Relaxed structures: amorphous SiO2/HfO2 with an oxide layer of 75% Sr and 25% P

Each slab has the added oxide between SiO2 below and HfO2 above. Learned potentials melted, quenched and relaxed it. DFT then relaxed only its middle, for up to 12 steps.

A slab (Hf24O107P2Si24Sr6), relaxed in r2SCAN:
163
Lattice="10.5 0 0 0 10.5 0 0 0 29" pbc="T T F"
O 10.183 8.895 5.048
O 0.717 1.18 5.271
O 9.416 6.224 5.319
O 10.373 3.712 5.397
O 7.665 4.291 5.668
Si 0.645 10.102 5.743
O 4.187 0.811 5.766
O 5.076 3.48 5.811
Si 9.2 7.764 5.814
O 2.51 2.918 5.948
O 7.568 8.087 5.868
O 2.205 9.547 5.899
Si 9.216 4.729 5.973
Si 0.905 2.618 6.074
O 4.89 8.663 6.221
Si 3.995 2.358 6.34
Si 6.223 4.49 6.416
O 5.842 6.102 6.378
Si 3.746 9.859 6.439
Si 6.169 7.696 6.676
O 10.27 10.38 7.076
O 9.73 7.758 7.349
O 9.373 4.705 7.603
O 0.59 2.769 7.694
O 6.368 3.982 7.944
O 4.166 2.169 7.96
Si 9.988 9.17 8.09
O 3.679 10.112 8.059
O 6.127 0.39 8.241
O 6.428 7.874 8.3
Si 10.389 3.931 8.615
Si 4.596 0.791 8.722
O 0.977 9.071 8.71
O 8.571 9.499 8.767
O 3.566 7.671 8.895
Si 7.46 0.106 9.201
O 1.008 4.931 9.219
O 8.144 1.549 9.311
Si 6.583 4.805 9.338
Si 5.146 7.39 9.332
O 5.286 5.773 9.535
Si 2.203 8.321 9.592
O 7.875 5.725 9.697
O 9.597 3.396 9.925
O 4.176 1.001 10.252
O 6.761 3.55 10.358
Si 8.195 2.692 10.456
O 1.598 7.118 10.534
Si 1.018 5.594 10.705
O 5.394 8.15 10.711
O 2.655 9.379 10.732
O 7.119 10.147 10.71
O 8.54 7.864 11.03
Si 8.478 6.254 11.147
O 10.038 5.789 11.3
Si 3.4 0.178 11.431
O 1.834 4.618 11.701
Si 8.123 9.284 11.701
O 8.313 2.397 11.993
O 9.468 10.037 12.065
Si 5.364 8.714 12.229
O 2.252 0.791 12.329
O 4.651 10.16 12.337
O 7.664 5.744 12.411
Sr 0.079 1.833 12.458
O 6.905 8.81 12.811
Sr 6.176 3.792 12.869
O 4.346 7.745 13.018
Sr 1.075 9 12.994
O 3.782 3.394 13.228
Si 2.425 4.252 13.223
O 2.75 5.774 13.809
O 1.316 3.398 14.061
Si 4.104 6.603 14.17
O 5.454 5.822 14.366
O 9.589 8.472 14.491
O 10.238 0.435 14.638
Sr 7.611 6.882 14.566
O 6.971 2.82 14.919
O 2.542 9.739 14.998
Sr 3.224 1.927 15.136
P 9.73 9.688 15.401
O 3.601 7.508 15.465
Sr 9.224 2.356 15.824
P 3.353 8.941 15.996
O 8.36 10.036 16.073
Si 6.58 3.715 16.179
O 7.66 4.997 16.231
O 4.663 9.695 16.302
O 4.978 3.915 16.371
O 0.256 9.346 16.485
O 2.703 8.777 17.424
O 7.177 3.006 17.568
O 2.563 3.432 17.81
O 2.457 5.945 17.85
O 9.812 0.944 17.908
O 9.875 3.541 17.867
O 4.63 6.99 17.935
O 6.172 0.793 18.047
Hf 4.277 4.902 17.992
O 9.889 6.073 18.013
O 2.769 0.671 18.069
Hf 7.977 10.234 18.127
Hf 8.199 4.834 18.289
Hf 0.949 10.035 18.277
Hf 1.004 4.686 18.409
Hf 4.657 9.987 18.416
O 6.267 5.292 18.522
O 6.61 8.804 18.487
O 9.395 9.035 18.815
O 4.599 3.29 19.334
Hf 2.902 7.303 19.345
Hf 6 7.117 19.442
Hf 2.815 2.158 19.464
Hf 9.793 2.194 19.545
Hf 6.345 2.267 19.481
O 1.225 8.491 19.501
Hf 9.945 7.328 19.582
O 8.099 3.437 19.834
O 4.378 8.623 19.841
O 8.029 0.837 19.91
O 1.039 3.295 19.865
O 8.069 6.379 19.873
O 0.944 0.776 19.954
O 4.529 0.857 19.989
O 1.059 6.002 20.011
O 4.293 5.896 20.065
O 2.75 1.961 21.642
O 6.25 1.958 21.642
O 9.756 1.963 21.643
O 2.749 7.21 21.64
O 6.253 7.207 21.638
O 9.761 7.213 21.641
O 2.747 4.683 21.838
O 6.249 4.68 21.835
O 9.75 4.683 21.835
O 2.751 9.933 21.841
O 6.25 9.931 21.835
O 9.752 9.933 21.84
Hf 1.001 0.548 22.128
Hf 4.5 0.547 22.127
Hf 8 0.545 22.127
Hf 0.999 5.8 22.124
Hf 4.498 5.795 22.12
Hf 7.999 5.795 22.122
Hf 2.746 3.21 23.227
Hf 6.247 3.209 23.227
Hf 9.75 3.212 23.227
Hf 2.751 8.459 23.227
Hf 6.25 8.457 23.225
Hf 9.753 8.461 23.229
O 1 1.919 23.6
O 4.498 1.914 23.6
O 7.996 1.914 23.598
O 4.498 4.355 23.648
O 7.998 4.356 23.649
O 1 7.167 23.601
O 4.501 7.162 23.593
O 8.001 7.164 23.594
O 0.996 4.361 23.653
O 1.002 9.609 23.657
O 4.502 9.604 23.652
O 7.999 9.605 23.652

A slab (Hf24O107P2Si24Sr6), relaxed in r2SCAN:
163
Lattice="10.5 0 0 0 10.5 0 0 0 29" pbc="T T F"
O 1.71 0.561 5.069
O 2.025 3.406 5.196
O 9.518 6.581 5.448
O 8.828 3.955 5.507
O 2.77 6.049 5.458
O 10.242 9.147 5.542
O 4.935 7.755 5.572
O 2.35 8.626 5.576
Si 1.447 2 5.79
O 10.325 1.927 5.912
Si 1.227 9.735 5.912
O 7.623 1.511 6.017
Si 3.375 7.465 6.027
O 7.717 8.217 6.123
Si 2.111 4.739 6.172
Si 9.323 7.994 6.231
Si 8.882 2.516 6.284
Si 9.522 5.212 6.291
Si 6.15 8.318 6.543
O 5.924 9.937 6.635
O 0.576 4.932 6.671
Si 6.875 0.625 7.183
O 2.175 1.933 7.247
O 3.033 4.495 7.468
O 1.116 10.161 7.502
O 8.635 5.38 7.659
O 3.365 7.484 7.652
O 9.944 7.774 7.737
O 8.842 2.826 7.882
O 5.944 7.46 7.923
O 8.086 10.448 8.028
O 5.98 1.523 8.176
Si 1.67 0.915 8.399
Si 8.258 4.146 8.634
Si 4.543 7.228 8.742
O 0.218 1.486 8.844
O 6.67 3.954 8.857
Si 9.381 0.55 8.952
Si 3.474 4.475 8.999
Si 5.824 2.641 9.338
O 4.494 5.697 9.266
O 4.291 3.136 9.406
Si 9.58 8.198 9.36
O 2.824 0.602 9.473
O 10.031 9.723 9.561
O 8.507 1.446 9.917
O 2.105 4.612 9.867
O 4.124 8.085 10.012
O 8.889 4.298 10.108
O 8.138 8.232 10.217
O 0.078 7.347 10.303
O 6.331 2.105 10.833
Si 2.705 0.638 11.11
O 5.915 9.347 11.169
Si 7.75 1.424 11.288
Si 1.739 4.787 11.425
O 1.234 0.985 11.468
Si 4.482 8.661 11.479
Si 9.223 3.885 11.614
Si 7.424 8.918 11.582
O 3.763 1.773 11.748
O 0.327 4.037 11.78
O 3.338 9.789 11.78
O 1.7 6.33 11.916
Si 0.482 7.439 11.88
O 7.976 10.477 11.985
O 8.73 2.416 12.168
O 3.004 4.101 12.184
O 8.339 4.789 12.656
O 4.446 7.676 12.739
O 0.761 8.793 12.679
O 9.801 6.813 12.794
P 3.483 2.782 12.889
O 7.484 8.083 12.929
Sr 0.247 1.058 13.426
O 4.706 3.152 13.692
Si 9.15 5.69 13.732
Sr 5.968 6.026 13.658
O 2.336 2.261 13.753
Sr 2.574 8.432 14.23
O 10.449 4.847 14.318
O 2.464 5.455 14.54
Sr 9.357 8.54 14.764
O 8.252 6.3 14.882
P 1.093 5.594 15.124
O 0.71 7.049 15.306
O 7.746 3.474 15.547
O 0.979 10.184 15.453
Sr 2.968 3.236 15.819
O 5.037 4.895 15.907
O 4.797 1.492 16.231
Hf 6.076 3.108 16.217
O 1.049 4.753 16.436
Sr 8.266 5.443 17.203
O 9.612 9.262 17.39
Hf 1.136 10.483 17.375
O 3.174 9.67 17.53
O 2.367 1.677 17.608
O 6.337 6.986 17.592
O 6.877 1.719 17.73
O 3.017 6.909 17.7
O 6.503 9.672 17.658
O 9.999 1.336 17.75
Hf 4.777 5.761 17.752
Hf 4.826 0.313 17.855
O 10.245 6.556 17.925
Hf 8.273 0.107 18.119
O 6.039 4.164 18.105
O 3.298 4.323 18.25
Hf 1.476 5.609 18.277
O 1.169 9.198 19.041
O 8.52 3.845 19.077
Hf 9.909 8.007 19.236
Hf 3.038 8.305 19.237
Hf 10.048 2.584 19.348
Hf 2.778 2.652 19.275
O 1.028 3.936 19.282
Hf 6.502 8.094 19.276
Hf 6.824 2.865 19.367
O 4.707 1.73 19.486
O 4.775 9.328 19.511
O 8.245 9.293 19.585
O 4.79 6.697 19.725
O 8.294 1.392 19.826
O 8.187 6.807 19.753
O 1.233 1.429 19.878
O 1.385 6.823 19.861
O 3.005 2.652 21.438
O 6.505 2.66 21.443
O 9.999 2.656 21.432
O 3.014 7.901 21.433
O 6.52 7.908 21.437
O 10.004 7.902 21.428
O 3.012 0.125 21.625
O 6.51 0.129 21.633
O 10.007 0.129 21.622
O 3.01 5.373 21.634
O 6.509 5.38 21.64
O 10.009 5.374 21.63
Hf 1.258 1.241 21.911
Hf 4.76 1.244 21.924
Hf 8.258 1.248 21.917
Hf 1.259 6.487 21.915
Hf 4.76 6.492 21.922
Hf 8.262 6.495 21.919
Hf 3.006 3.903 23.026
Hf 6.507 3.909 23.03
Hf 10.005 3.904 23.022
Hf 3.011 9.155 23.016
Hf 6.515 9.157 23.022
Hf 10.01 9.156 23.012
O 1.25 2.607 23.387
O 4.753 2.61 23.4
O 8.258 2.614 23.395
O 1.257 5.05 23.449
O 1.26 7.859 23.381
O 4.765 7.86 23.392
O 8.27 7.864 23.394
O 1.261 10.301 23.437
O 4.76 10.301 23.446
O 8.263 10.307 23.444
O 4.754 5.053 23.454
O 8.259 5.058 23.451

A slab (Hf24O107P2Si24Sr6), relaxed in r2SCAN:
163
Lattice="10.5 0 0 0 10.5 0 0 0 30" pbc="T T F"
O 8.546 9.016 5.429
O 9.991 1.163 5.626
O 8.214 6.169 5.659
O 1.482 3.083 6.055
O 9.409 3.753 6.072
Si 7.879 7.685 6.193
Si 9.007 10.452 6.181
O 6.736 4.058 6.255
O 2.165 5.665 6.338
O 6.249 7.796 6.348
O 7.59 0.715 6.398
Si 10.462 2.546 6.416
Si 8.198 4.75 6.502
O 3.49 7.952 6.642
O 4.088 3.887 6.675
Si 2.477 4.132 6.823
O 5.176 10.099 6.864
Si 4.969 8.501 7.086
Si 2.273 7.023 7.236
Si 5.566 3.624 7.304
O 0.841 7.789 7.286
Si 6.334 0.602 7.416
O 9.816 9.944 7.506
O 5.664 2.043 7.616
O 8.616 7.689 7.631
O 10.492 2.224 7.998
Si 10.016 8.405 8.007
O 8.33 4.993 8.119
O 2.137 4.033 8.408
O 5.89 4.426 8.703
O 4.992 8.235 8.675
O 6.987 0.029 8.781
O 2.608 6.528 8.761
Si 0.133 0.969 8.984
O 1.658 0.751 9.357
Si 7.31 4.896 9.383
O 0.026 8.554 9.508
O 4.333 0.085 9.589
Si 2.067 5.219 9.565
Si 5.618 9.553 9.554
O 7.256 6.504 9.698
O 9.454 0.555 9.947
O 0.469 5.384 9.912
Si 2.903 0.17 10.351
O 2.394 9.15 10.605
O 7.563 4.084 10.736
Si 0.897 8.66 10.894
O 2.833 5.17 10.969
O 8.442 8.485 10.991
O 6.06 9.025 10.999
Si 7.772 6.985 11.145
Si 9.062 9.989 11.221
Si 0.114 5.86 11.44
O 9.077 6.143 11.602
O 2.994 1.008 11.7
O 0.895 7.292 11.673
O 0.069 9.746 11.789
O 7.927 0.209 12.061
O 6.666 6.24 12.113
O 5.452 3.726 12.216
Si 6.887 4.502 12.223
O 5.414 0.466 12.388
Si 6.538 9.844 12.423
O 0.768 4.92 12.534
Si 2.411 5.167 12.626
Si 3.944 0.664 13.039
O 2.965 3.75 13.101
Si 4.497 3.493 13.543
O 7.706 4.321 13.534
O 2.827 6.354 13.575
O 6.79 8.967 13.712
O 3.401 9.99 13.917
O 4.274 1.931 14.002
Sr 1.668 8.407 14.479
Sr 6.714 6.548 14.638
O 5.015 4.383 14.724
O 0.406 0.018 14.865
O 8.971 6.237 15.562
O 9.348 1.783 15.706
Sr 7.613 3.591 15.844
P 0.147 1.012 15.963
Sr 7.879 10.371 15.959
Sr 3.634 0.551 16.244
O 1.344 1.914 16.359
Sr 3.562 5.302 16.372
O 0.827 5.653 16.442
O 10.465 8.063 16.449
P 10.081 6.566 16.525
O 6.299 1.573 16.555
O 2.534 8.916 16.6
O 6.117 5.573 16.674
O 10.39 0.243 17.361
O 9.666 6.339 18.022
Hf 1.268 8.947 18.055
O 4.927 3.575 18.265
O 2.27 3.698 18.322
O 4.762 7.253 18.34
O 4.921 10.448 18.332
O 2.236 0.287 18.411
O 7.465 3.588 18.367
O 10.206 3.565 18.383
O 7.488 10.377 18.377
Hf 6.158 1.856 18.53
O 1.938 6.997 18.482
O 7.312 7.212 18.529
Hf 1.018 1.971 18.573
Hf 6.163 5.379 18.601
Hf 0.876 5.229 18.755
Hf 6.037 8.793 18.935
O 9.908 8.809 19.438
Hf 3.568 0.095 19.941
O 9.986 1.582 19.853
Hf 8.8 3.548 19.882
Hf 3.631 3.602 19.893
Hf 3.446 7.111 19.902
Hf 8.794 7.062 19.874
Hf 8.787 10.469 19.902
O 4.704 1.819 20.067
O 4.671 5.383 20.056
O 9.992 5.355 20.233
O 2.188 8.896 20.19
O 7.467 1.806 20.289
O 2.162 1.945 20.328
O 7.48 5.304 20.316
O 2.186 5.294 20.378
O 4.706 8.841 20.381
O 7.474 8.827 20.454
O 3.334 0.079 22.014
O 8.587 0.081 22.022
O 3.333 3.583 22.015
O 8.584 3.584 22.022
O 3.335 7.081 22.014
O 8.586 7.08 22.021
O 0.807 0.086 22.213
O 6.059 0.088 22.213
O 0.805 3.585 22.211
O 6.058 3.587 22.214
O 0.808 7.085 22.212
O 6.059 7.087 22.215
Hf 1.921 1.837 22.498
Hf 7.173 1.837 22.505
Hf 1.922 5.335 22.499
Hf 7.174 5.336 22.507
Hf 1.923 8.835 22.499
Hf 7.175 8.837 22.506
Hf 4.586 0.085 23.599
Hf 9.839 0.085 23.606
Hf 4.586 3.585 23.599
Hf 9.839 3.585 23.605
Hf 4.586 7.085 23.6
Hf 9.838 7.085 23.605
O 0.484 1.836 24.026
O 3.291 1.834 23.969
O 5.732 1.836 24.027
O 8.543 1.837 23.978
O 0.486 5.334 24.025
O 3.293 5.337 23.97
O 5.733 5.335 24.027
O 8.544 5.337 23.981
O 0.485 8.836 24.025
O 3.293 8.833 23.972
O 5.733 8.838 24.026
O 8.545 8.833 23.979

A slab (Hf24O107P2Si24Sr6), relaxed in r2SCAN:
163
Lattice="10.5 0 0 0 10.5 0 0 0 30" pbc="T T F"
O 1.194 2.421 5.435
O 9.444 0.815 5.795
O 1.853 4.984 5.818
O 3.773 2.955 5.86
O 1.628 7.661 5.913
O 3.962 6.274 6.139
O 5.391 8.342 6.069
O 7.312 9.922 6.094
O 5.031 0.62 6.209
Si 2.246 3.444 6.153
O 1.341 10.381 6.214
Si 0.433 1.247 6.257
O 9.752 8.802 6.383
Si 2.404 6.354 6.508
O 6.418 5.698 6.64
Si 8.786 10.09 6.646
Si 0.856 8.887 6.651
Si 5.823 9.786 6.683
Si 4.861 2.137 6.767
O 6.269 3.005 6.779
Si 5.295 6.881 6.783
Si 6.443 4.4 7.632
O 0.125 1.775 7.76
O 2.088 3.343 7.752
O 2.34 6.485 8.137
O 1.108 8.76 8.249
O 4.353 1.982 8.319
O 5.719 9.681 8.311
O 8.699 10.322 8.262
O 5.27 7.155 8.385
O 5.158 4.375 8.628
Si 0.986 2.712 8.74
O 7.704 4.504 8.663
Si 1.553 7.498 9.15
Si 5.941 8.342 9.24
Si 4.556 3.105 9.449
O 0.121 3.906 9.388
O 7.508 8.252 9.529
Si 8.351 9.695 9.735
O 0.346 6.646 9.797
O 1.358 1.759 9.992
O 3.25 3.681 10.188
O 7.28 0.302 10.282
Si 7.793 4.398 10.327
Si 0.158 5.15 10.42
O 2.445 8.08 10.39
O 5.478 2.341 10.53
O 5.152 8.711 10.59
O 7.988 2.836 10.725
O 9.106 5.183 10.941
O 9.363 9.271 10.871
Si 6.883 1.68 10.989
O 6.444 4.964 11.054
O 4.251 6.44 11.209
Si 3.857 7.979 11.207
O 1.419 5.017 11.486
O 2.603 0.247 11.621
Si 1.44 1.429 11.583
Si 2.753 4.02 11.695
Si 5.279 5.516 12.094
O 0.208 0.879 12.403
O 2.105 2.71 12.37
Sr 0.485 8.925 12.445
O 6.74 1.294 12.539
O 4.104 4.421 12.529
O 3.712 8.685 12.649
Sr 7.476 8.345 12.966
Si 3.202 10.216 13.027
O 6.023 6.324 13.236
O 4.309 0.745 13.629
Si 5.941 0.824 13.859
O 2.077 9.937 14.115
O 6.332 9.885 14.38
O 9.361 9.052 14.561
O 6.21 2.162 14.835
Sr 0.006 0.771 14.893
O 8.675 6.588 14.92
O 8.766 2.61 15.117
O 4.043 5.771 15.508
Sr 6.392 5.974 15.641
P 7.426 2.43 15.805
Si 9.074 7.95 15.752
Sr 3.558 9.837 16.082
Sr 9.864 4.879 16.19
O 1.804 4.914 16.437
O 1.724 0.871 16.539
P 2.99 5.902 16.547
O 7.125 3.749 16.562
O 7.412 1.185 16.695
O 2.573 7.396 16.687
O 10.363 7.721 16.71
O 7.706 8.15 16.735
O 3.486 5.497 17.995
O 8.581 5.416 18.132
Hf 1.272 8.037 18.245
O 5.377 9.648 18.209
O 0.277 2.829 18.303
O 2.662 9.633 18.295
Hf 1.563 0.95 18.434
O 2.826 2.614 18.405
O 5.499 2.68 18.421
O 5.995 6.208 18.407
O 0.138 9.774 18.356
Hf 6.562 0.93 18.56
O 0.707 6.07 18.571
Hf 6.877 8.114 18.579
Hf 1.778 4.307 18.691
Hf 7.024 4.247 18.817
O 7.959 2.328 19.049
O 7.813 9.991 19.159
O 3.08 7.664 19.7
Hf 9.584 6.027 19.832
Hf 4.397 6.125 19.847
O 8.405 7.689 19.782
Hf 4.162 2.596 19.941
Hf 4.045 9.525 19.858
Hf 9.632 2.768 19.978
Hf 9.553 9.522 19.976
O 3.026 0.815 20.093
O 3.129 4.447 20.199
O 0.057 0.919 20.335
O 0.359 7.943 20.29
O 5.576 7.956 20.335
O 5.575 0.877 20.368
O 0.441 4.346 20.391
O 5.657 4.399 20.369
O 8.366 4.427 20.366
O 4.441 2.641 22.04
O 9.692 2.642 22.038
O 4.44 6.144 22.039
O 9.69 6.144 22.037
O 4.44 9.642 22.037
O 9.691 9.645 22.037
O 1.719 2.635 22.235
O 6.969 2.637 22.235
O 1.719 6.134 22.234
O 6.969 6.135 22.236
O 1.719 9.635 22.234
O 6.969 9.635 22.234
Hf 0.605 0.885 22.523
Hf 5.856 0.885 22.522
Hf 0.606 4.385 22.522
Hf 5.856 4.387 22.524
Hf 0.607 7.886 22.52
Hf 5.856 7.885 22.523
Hf 3.192 2.634 23.624
Hf 8.443 2.636 23.624
Hf 3.191 6.135 23.623
Hf 8.443 6.135 23.622
Hf 3.192 9.634 23.622
Hf 8.442 9.635 23.623
O 2.047 0.884 24.049
O 4.487 0.887 23.995
O 7.297 0.885 24.047
O 9.738 0.89 23.996
O 2.046 4.384 24.049
O 4.487 4.389 23.995
O 9.738 4.391 23.993
O 2.046 7.884 24.047
O 4.487 7.89 23.996
O 7.297 7.885 24.048
O 9.738 7.89 23.993
O 7.297 4.385 24.051

A slab (Hf24O107P2Si24Sr6), relaxed in r2SCAN:
163
Lattice="10.5 0 0 0 10.5 0 0 0 29" pbc="T T F"
O 4.05 3.231 5.113
O 6.595 4.036 5.186
O 1.349 4.02 5.366
O 7.47 6.649 5.376
O 6.12 1.372 5.523
O 5.039 7.69 5.531
O 3.249 5.728 5.596
Si 5.555 2.891 5.698
O 6.96 9.418 5.733
Si 2.902 4.169 5.846
O 9.084 4.483 5.784
Si 7.578 5.099 5.95
Si 6.583 7.89 6.012
O 8.576 0.774 6.204
Si 0.034 3.964 6.35
Si 3.808 7.034 6.36
Si 7.029 0.372 6.459
O 2.605 8.134 6.47
O 0.008 2.388 6.738
O 0.534 10.145 6.702
Si 9.966 0.881 7.014
O 5.448 2.96 7.304
O 2.979 3.756 7.437
Si 1.488 8.949 7.356
O 0.316 5.029 7.542
O 6.995 5.216 7.485
O 6.71 7.757 7.637
O 4.504 6.445 7.734
O 0.514 7.755 7.912
O 6.599 0.377 8.083
Si 6.077 6.374 8.204
Si 4.164 3.02 8.261
O 2.411 9.719 8.441
O 9.461 0.794 8.544
Si 0.559 6.25 8.552
O 3.743 1.508 8.669
Si 7.917 0.373 9.172
Si 2.87 0.402 9.433
O 1.941 6.014 9.386
O 4.542 3.824 9.647
O 9.925 6.487 9.716
O 5.979 6.376 9.775
O 1.416 0.884 10.005
O 7.79 9.476 10.016
O 7.657 1.511 10.245
O 7.136 4.068 10.37
O 0.155 9.057 10.541
O 3.752 10.456 10.72
Si 5.566 4.023 10.891
Si 10.189 7.541 10.94
Si 2.274 6.118 10.978
O 3.63 7.062 11.136
Si 0.666 10.48 11.129
Si 7.44 2.716 11.237
Si 5.235 6.754 11.158
Si 7.566 8.863 11.524
O 2.493 4.686 11.642
O 9.957 0.825 11.742
O 1.024 6.925 11.717
O 8.771 7.698 11.72
O 6.172 7.929 11.735
O 5.885 2.698 11.85
O 5.303 5.289 11.896
O 3.002 2.103 12.044
Si 3.265 0.504 12.211
O 1.757 10.233 12.329
O 8.548 2.896 12.368
O 0.628 3.139 12.507
Si 2.239 3.413 12.683
Si 9.929 2.088 12.77
O 7.556 9.789 12.794
O 4.093 10.48 13.431
Sr 2.466 8.399 14.042
O 2.738 3.714 14.136
O 9.831 1.7 14.295
Sr 7.484 7.555 14.263
Sr 6.194 0.468 14.522
O 10.137 7.939 14.509
O 4.818 7.719 14.636
Sr 9.331 3.7 15.544
Sr 4.662 3.862 15.481
Sr 9.775 10.221 15.572
O 8.976 6.118 15.715
O 6.906 2.515 15.761
O 0.984 6.231 15.836
P 10.19 7.064 15.763
O 7.368 9.309 15.803
O 1.662 9.491 15.839
O 6.174 6.111 15.956
P 4.885 7.009 15.974
O 3.698 6.077 16.216
O 10.154 7.977 17.028
O 5.063 7.99 17.163
O 5.711 0.593 17.474
O 0.523 3.893 17.478
O 8.3 0.6 17.614
O 0.437 0.78 17.567
O 3.069 3.889 17.583
O 3.001 0.7 17.721
O 5.757 4.037 17.665
O 8.306 4.058 17.666
Hf 1.891 5.654 17.666
Hf 6.93 2.274 17.781
Hf 1.743 9.537 17.755
Hf 6.965 9.451 17.757
O 7.773 7.54 17.938
O 2.479 7.612 17.94
Hf 7.026 5.674 17.956
Hf 1.715 2.312 18.121
O 0.229 5.972 18.896
Hf 9.473 7.649 19.104
Hf 4.433 0.549 19.16
Hf 9.6 0.616 19.181
Hf 4.395 4.057 19.189
Hf 9.682 4.093 19.164
O 5.468 6 19.177
Hf 4.154 7.663 19.159
O 0.213 9.288 19.174
O 5.488 9.252 19.27
O 5.516 2.287 19.371
O 2.976 5.702 19.54
O 8.272 2.347 19.564
O 0.312 2.369 19.559
O 8.287 5.737 19.635
O 3.006 9.424 19.625
O 8.234 9.429 19.581
O 3.011 2.392 19.681
O 4.157 0.599 21.283
O 9.406 0.6 21.276
O 4.155 4.095 21.284
O 9.404 4.097 21.278
O 4.152 7.593 21.277
O 9.402 7.595 21.272
O 1.627 0.598 21.477
O 6.874 0.595 21.474
O 1.624 4.096 21.477
O 6.873 4.094 21.476
O 1.621 7.596 21.466
O 6.872 7.595 21.466
Hf 2.741 2.348 21.768
Hf 7.99 2.345 21.761
Hf 2.738 5.848 21.761
Hf 7.988 5.846 21.755
Hf 2.738 9.345 21.759
Hf 7.988 9.345 21.753
Hf 0.152 0.595 22.864
Hf 5.403 0.592 22.868
Hf 0.149 4.096 22.866
Hf 5.402 4.094 22.869
Hf 0.149 7.595 22.858
Hf 5.401 7.593 22.861
O 4.104 2.348 23.247
O 9.353 2.348 23.238
O 4.103 5.848 23.239
O 9.351 5.851 23.234
O 4.104 9.344 23.233
O 9.353 9.346 23.229
O 1.295 2.346 23.291
O 6.547 2.342 23.287
O 1.294 5.848 23.285
O 6.546 5.846 23.283
O 1.296 9.343 23.283
O 6.548 9.341 23.283

A slab (Hf24O107P2Si24Sr6), relaxed in r2SCAN:
163
Lattice="10.5 0 0 0 10.5 0 0 0 29" pbc="T T F"
O 5.556 5.339 5.113
O 2.915 6.08 5.139
O 4.749 7.971 5.233
O 3.831 10.454 5.152
O 6.627 9.704 5.256
O 1.243 9.675 5.387
Si 4.431 6.442 5.618
O 7.293 3.114 5.665
O 9.223 9.119 5.655
Si 5.069 9.499 5.692
O 1.045 4.351 5.773
O 0.517 7.113 5.772
Si 2.395 0.167 5.95
O 1.891 1.73 6.005
Si 1.555 5.878 6.029
O 9.864 2.401 6.076
Si 6.113 4.17 6.111
Si 0.204 8.68 6.163
Si 7.862 9.688 6.333
Si 0.844 2.901 6.51
Si 8.362 2.306 6.642
O 4.822 3.277 6.583
O 8.015 0.734 6.821
O 4.457 6.346 7.232
O 5.171 9.845 7.291
O 6.718 4.893 7.45
O 2.683 10.059 7.437
O 7.599 8.615 7.548
O 1.917 5.953 7.61
O 0.293 8.938 7.77
O 8.348 3.036 8.113
O 0.941 3.118 8.123
Si 4.509 2.993 8.163
Si 3.371 5.82 8.295
Si 4.021 10.445 8.273
O 3.85 1.557 8.362
Si 7.117 3.914 8.694
O 3.652 4.265 8.712
O 5.85 2.982 9.1
Si 0.011 8.062 9.157
Si 7.641 8.445 9.193
O 8.982 7.514 9.277
O 3.69 6.775 9.564
Si 0.71 2.67 9.695
O 6.233 7.822 9.707
O 4.077 9.912 9.736
O 0.997 1.086 9.768
O 0.842 6.801 9.794
O 7.656 4.657 9.984
O 0.391 9.143 10.236
O 8.041 9.697 10.197
O 9.753 3.03 10.297
Si 4.917 7.233 10.544
O 1.78 3.291 10.752
Si 0.865 10.474 10.936
Si 8.82 4.136 11.06
O 9.789 5.385 11.34
Si 0.588 6.322 11.334
Si 3.887 9.988 11.354
O 5.412 6.052 11.482
Sr 5.479 3.668 11.649
O 4.369 8.413 11.601
Si 8.591 10.092 11.726
O 2.283 10.193 11.687
O 10.074 0.292 11.862
O 1.925 5.565 11.859
O 4.706 0.694 11.991
Si 1.946 3.979 12.218
O 7.557 0.629 12.339
O 7.949 3.685 12.295
O 0.321 7.424 12.487
O 8.586 8.726 12.654
O 3.307 3.552 12.936
O 0.653 3.639 13.232
Sr 6.359 7.458 13.272
Hf 6.085 0.812 13.618
Si 9.591 7.718 13.569
O 5.74 2.829 13.931
O 8.574 6.543 14.037
O 5.317 9.433 13.963
Sr 7.86 4.141 14.61
Sr 2.303 7.576 14.676
P 0.926 3.95 14.79
O 10.352 8.306 14.843
Hf 3.897 2.855 14.896
O 1.47 5.341 14.856
O 4.7 6.372 14.89
O 1.849 2.827 15.235
O 4.261 0.997 15.296
O 6.925 0.424 15.393
O 10.093 3.796 15.593
Hf 5.295 9.834 15.919
O 6.437 7.755 15.989
P 5.561 6.48 16.14
O 6.44 5.243 16.394
O 3.609 8.752 16.424
O 4.111 3.878 16.506
Sr 8.942 7.597 16.729
O 4.742 6.535 17.492
O 1.073 5.183 17.719
Hf 10.112 3.877 17.778
O 8.771 5.426 17.929
O 10.332 9.443 17.916
O 5.715 9.497 17.92
O 0.655 2.165 18.035
O 8.501 2.518 18.241
Hf 4.954 4.435 18.16
Hf 9.746 0.799 18.425
Hf 3.959 8.429 18.376
O 5.228 2.471 18.454
O 2.332 7.409 18.974
O 2.775 9.936 18.999
O 7.993 0.307 19.349
Sr 2.826 1.844 19.349
O 7.865 7.565 19.341
O 3.342 4.515 19.38
Hf 6.831 2.093 19.489
Hf 1.613 5.65 19.506
Hf 1.049 9.035 19.486
O 6.694 4.309 19.559
Hf 6.715 9.215 19.619
Hf 8.286 5.705 19.782
O 10.264 4.428 19.934
O 5.164 7.887 20.01
O 0.237 0.402 20.068
O 5.561 0.538 20.142
O 0.083 7.312 20.08
O 1.415 2.296 21.674
O 6.665 2.296 21.672
O 1.417 5.796 21.676
O 6.666 5.798 21.674
O 1.419 9.291 21.679
O 6.667 9.294 21.675
O 4.139 2.304 21.868
O 9.388 2.295 21.866
O 4.137 5.807 21.87
O 9.389 5.799 21.87
O 4.139 9.301 21.869
O 9.39 9.296 21.869
Hf 0.005 0.546 22.157
Hf 5.254 0.552 22.156
Hf 0.004 4.047 22.157
Hf 5.254 4.055 22.156
Hf 0.008 7.547 22.162
Hf 5.256 7.553 22.158
Hf 2.668 2.302 23.258
Hf 7.916 2.295 23.257
Hf 2.668 5.803 23.262
Hf 7.919 5.797 23.259
Hf 2.671 9.3 23.263
Hf 7.92 9.296 23.259
O 1.373 0.552 23.632
O 6.621 0.55 23.631
O 1.372 4.053 23.632
O 6.622 4.051 23.63
O 1.377 7.547 23.637
O 6.627 7.548 23.632
O 9.064 0.546 23.681
O 3.814 0.554 23.681
O 9.064 4.044 23.68
O 3.815 4.054 23.682
O 9.069 7.548 23.687
O 3.82 7.554 23.689
